Relaxed structures: Cmcm YSi(001) on Fm-3m MgO(100)

4 cells of YSi(001) on 10 of MgO(100), with [100] along [001]; the film is strained by −0.6% and −2.1% in the plane and +1.2% along its normal. The learned potential PET-MAD placed the film on the substrate, for up to three pairs of terminations. DFT then relaxed up to 6 Å on each side of the interface, with the rest of the substrate held and the rest of the film rigid, and the same atoms of each slab alone.

The interface (90 Mg, 90 O, 24 Si and 24 Y atoms), relaxed in r2SCAN+rVV10:
228
Lattice="2.9591 2.9591 0 -14.7953 14.7953 0 0 0 43.2" pbc="T T F"
O 1.477 1.479 6.931
Mg -0.003 2.959 6.946
Mg 2.956 2.959 6.946
O -1.482 4.438 6.931
O 1.477 4.438 6.931
Mg -2.962 5.918 6.946
Mg -0.003 5.918 6.946
O -4.441 7.397 6.931
O -1.482 7.397 6.931
Mg -5.921 8.877 6.946
Mg -2.962 8.877 6.946
O -7.4 10.356 6.931
O -4.441 10.357 6.931
Mg -8.88 11.836 6.946
Mg -5.921 11.836 6.946
O -10.359 13.316 6.931
O -7.4 13.316 6.931
Mg -11.839 14.795 6.946
Mg -8.88 14.795 6.946
O -10.359 16.275 6.931
Mg 1.477 1.479 9.035
Mg -1.482 4.439 9.035
Mg 1.477 4.439 9.035
Mg -4.441 7.397 9.035
Mg -1.482 7.397 9.035
Mg -7.4 10.357 9.035
Mg -4.441 10.357 9.035
Mg -10.359 13.316 9.035
Mg -7.4 13.316 9.035
Mg -10.359 16.275 9.035
O -0.003 2.958 9.053
O 2.956 2.958 9.053
O -2.962 5.918 9.053
O -0.003 5.918 9.053
O -5.921 8.877 9.053
O -2.962 8.877 9.053
O -8.88 11.836 9.053
O -5.921 11.836 9.053
O -11.839 14.795 9.053
O -8.88 14.795 9.053
O 1.478 1.479 11.147
Mg -0.002 2.959 11.129
Mg 2.957 2.959 11.129
O -1.481 4.438 11.147
O 1.478 4.438 11.147
Mg -2.961 5.918 11.129
Mg -0.002 5.918 11.129
O -4.44 7.397 11.147
O -1.481 7.397 11.147
Mg -5.92 8.877 11.129
Mg -2.961 8.877 11.129
O -7.4 10.356 11.147
O -4.44 10.356 11.147
Mg -8.879 11.836 11.129
Mg -5.92 11.836 11.129
O -10.358 13.315 11.147
O -7.399 13.315 11.147
Mg -11.838 14.795 11.129
Mg -8.879 14.795 11.129
O -10.358 16.274 11.147
O 0 0 13.229
Mg -1.479 1.479 13.229
Mg 1.48 1.48 13.229
O -2.959 2.959 13.229
O 0 2.959 13.229
Mg -4.439 4.439 13.229
Mg -1.48 4.439 13.229
O -5.918 5.918 13.229
O -2.959 5.918 13.229
Mg -7.398 7.398 13.229
Mg -4.439 7.398 13.229
O -8.877 8.877 13.229
O -5.918 8.877 13.229
Mg -10.357 10.357 13.229
Mg -7.398 10.357 13.229
O -11.836 11.836 13.229
O -8.877 11.836 13.229
Mg -13.316 13.316 13.229
Mg -10.357 13.316 13.229
O -11.836 14.795 13.229
Mg 0 0 15.322
O -1.479 1.479 15.322
O 1.48 1.48 15.322
Mg -2.959 2.959 15.322
Mg 0 2.959 15.322
O -4.439 4.439 15.322
O -1.48 4.439 15.322
Mg -5.918 5.918 15.322
Mg -2.959 5.918 15.322
O -7.398 7.398 15.322
O -4.439 7.398 15.322
Mg -8.877 8.877 15.322
Mg -5.918 8.877 15.322
O -10.357 10.357 15.322
O -7.398 10.357 15.322
Mg -11.836 11.836 15.322
Mg -8.877 11.836 15.322
O -13.316 13.316 15.322
O -10.357 13.316 15.322
Mg -11.836 14.795 15.322
O 0 0 17.414
Mg -1.48 1.48 17.414
Mg 1.48 1.48 17.414
O -2.959 2.959 17.414
O 0 2.959 17.414
Mg -4.439 4.439 17.414
Mg -1.48 4.439 17.414
O -5.918 5.918 17.414
O -2.959 5.918 17.414
Mg -7.398 7.398 17.414
Mg -4.439 7.398 17.414
O -8.877 8.877 17.414
O -5.918 8.877 17.414
Mg -10.357 10.357 17.414
Mg -7.398 10.357 17.414
O -11.836 11.836 17.414
O -8.877 11.836 17.414
Mg -13.316 13.316 17.414
Mg -10.357 13.316 17.414
O -11.836 14.795 17.414
O -1.477 1.477 19.517
Mg -2.957 2.956 19.523
Mg 0.001 2.958 19.511
O -4.439 4.439 19.511
O -1.484 4.443 19.515
Mg -5.921 5.921 19.506
Mg -2.955 5.914 19.507
O -7.4 7.399 19.51
O -4.437 7.396 19.506
Mg -8.877 8.876 19.508
Mg -5.922 8.881 19.512
O -10.354 10.354 19.508
O -7.399 10.358 19.509
Mg -11.837 11.837 19.51
Mg -8.878 11.837 19.515
O -13.314 13.314 19.526
O -10.357 13.316 19.518
Mg -14.79 14.79 19.528
Mg -11.834 14.793 19.528
O -13.308 16.267 19.524
Mg -1.484 1.484 21.61
O -2.983 2.983 21.638
O -0.001 2.96 21.568
Mg -4.435 4.435 21.579
Mg -1.496 4.455 21.645
O -5.902 5.902 21.588
O -2.958 5.916 21.647
Mg -7.41 7.41 21.616
Mg -4.441 7.4 21.586
O -8.876 8.875 21.636
O -5.944 8.903 21.601
Mg -10.337 10.337 21.599
Mg -7.403 10.361 21.6
O -11.843 11.843 21.587
O -8.859 11.818 21.615
Mg -13.313 13.312 21.645
Mg -10.347 13.306 21.625
O -14.772 14.771 21.647
Mg -13.298 16.257 21.641
O -11.827 14.786 21.675
Mg -0.015 2.975 23.555
O -4.436 7.395 23.572
O -10.351 10.35 23.605
Mg -11.768 11.768 23.585
O -1.458 1.459 23.698
O 1.45 1.509 23.722
O -1.485 4.444 23.7
Mg -5.986 5.986 23.691
O -7.423 7.423 23.667
Mg -5.868 8.827 23.722
Mg -0.004 0.004 23.816
Mg -2.981 5.94 23.768
Mg -5.936 11.853 23.784
O -10.344 13.303 23.753
Mg -8.895 11.854 23.87
Mg -11.837 14.796 23.872
O -10.271 16.188 23.938
Mg -2.917 2.917 23.958
O -7.363 10.321 24.053
O -1.562 7.479 24.163
Y -9.716 15.629 26.424
Y -1.939 7.852 26.521
Y -7.257 10.212 26.455
Si -7.225 13.139 26.545
Si -4.965 7.918 26.613
Si -12.55 15.504 26.701
Y 0.103 2.848 26.775
Si 0.135 5.775 26.806
Y -4.116 10.027 28.519
Si -6.258 12.17 28.534
Y -9.329 12.283 28.454
Si -11.449 14.402 28.533
Si -4.025 6.978 28.566
Y -11.565 17.477 28.639
Si 1.147 4.764 28.671
Y -1.93 4.882 28.682
Y -2.045 7.957 30.548
Si -5.132 8.085 30.535
Y -7.221 10.174 30.503
Si -7.352 13.264 30.504
Y -9.434 15.346 30.502
Y 0.184 2.768 30.574
Si 0.042 5.87 30.614
Si -12.52 15.473 30.571
Si 1.176 4.737 32.484
Y -1.896 4.848 32.502
Si -4.003 6.956 32.484
Y -4.115 10.026 32.502
Si -6.222 12.135 32.484
Y -9.294 12.245 32.502
Si -11.4 14.354 32.484
Y -11.513 17.424 32.502
Y 0.206 2.745 34.443
Si 0.083 5.828 34.444
Y -2.014 7.923 34.443
Si -5.095 8.047 34.444
Y -7.192 10.143 34.443
Si -7.314 13.225 34.444
Y -9.411 15.321 34.443
Si -12.493 15.445 34.444
Y -1.842 4.795 36.376
Si 1.085 4.826 36.375
Si -4.094 7.045 36.375
Y -4.062 9.974 36.376
Y -9.24 12.193 36.376
Si -6.313 12.223 36.375
Si -11.491 14.443 36.375
Y -11.459 17.371 36.376

The strained slab of Cmcm YSi(001) alone (24 Si and 24 Y atoms), relaxed in r2SCAN+rVV10:
48
Lattice="2.9591 2.9591 0 -14.7953 14.7953 0 0 0 23.04" pbc="T T F"
Y 0.13 2.819 6.624
Si 0.155 5.752 6.615
Si -5.023 7.971 6.615
Y -2.09 7.997 6.624
Y -7.268 10.216 6.624
Si -7.242 13.15 6.615
Si -12.421 15.369 6.615
Y -9.487 15.395 6.624
Si 1.139 4.769 8.564
Y -1.923 4.872 8.561
Si -4.04 6.988 8.564
Y -4.143 10.05 8.561
Si -6.259 12.167 8.564
Y -9.321 12.27 8.561
Si -11.437 14.386 8.564
Y -11.54 17.448 8.561
Y 0.178 2.771 10.52
Si 0.045 5.862 10.547
Y -2.041 7.949 10.52
Si -5.133 8.082 10.547
Y -7.219 10.168 10.52
Si -7.353 13.26 10.547
Y -9.438 15.347 10.52
Si -12.531 15.479 10.547
Si 1.172 4.737 12.471
Y -1.9 4.848 12.489
Si -4.006 6.956 12.471
Y -4.119 10.026 12.489
Si -6.226 12.135 12.471
Y -9.297 12.245 12.489
Si -11.404 14.354 12.471
Y -11.517 17.424 12.489
Y 0.202 2.745 14.43
Si 0.08 5.828 14.431
Y -2.017 7.923 14.43
Si -5.099 8.047 14.431
Y -7.196 10.142 14.43
Si -7.318 13.225 14.431
Y -9.415 15.321 14.43
Si -12.496 15.445 14.431
Y -1.846 4.795 16.363
Si 1.081 4.826 16.362
Si -4.098 7.045 16.362
Y -4.066 9.973 16.363
Y -9.244 12.193 16.363
Si -6.317 12.223 16.362
Si -11.495 14.443 16.362
Y -11.463 17.371 16.363
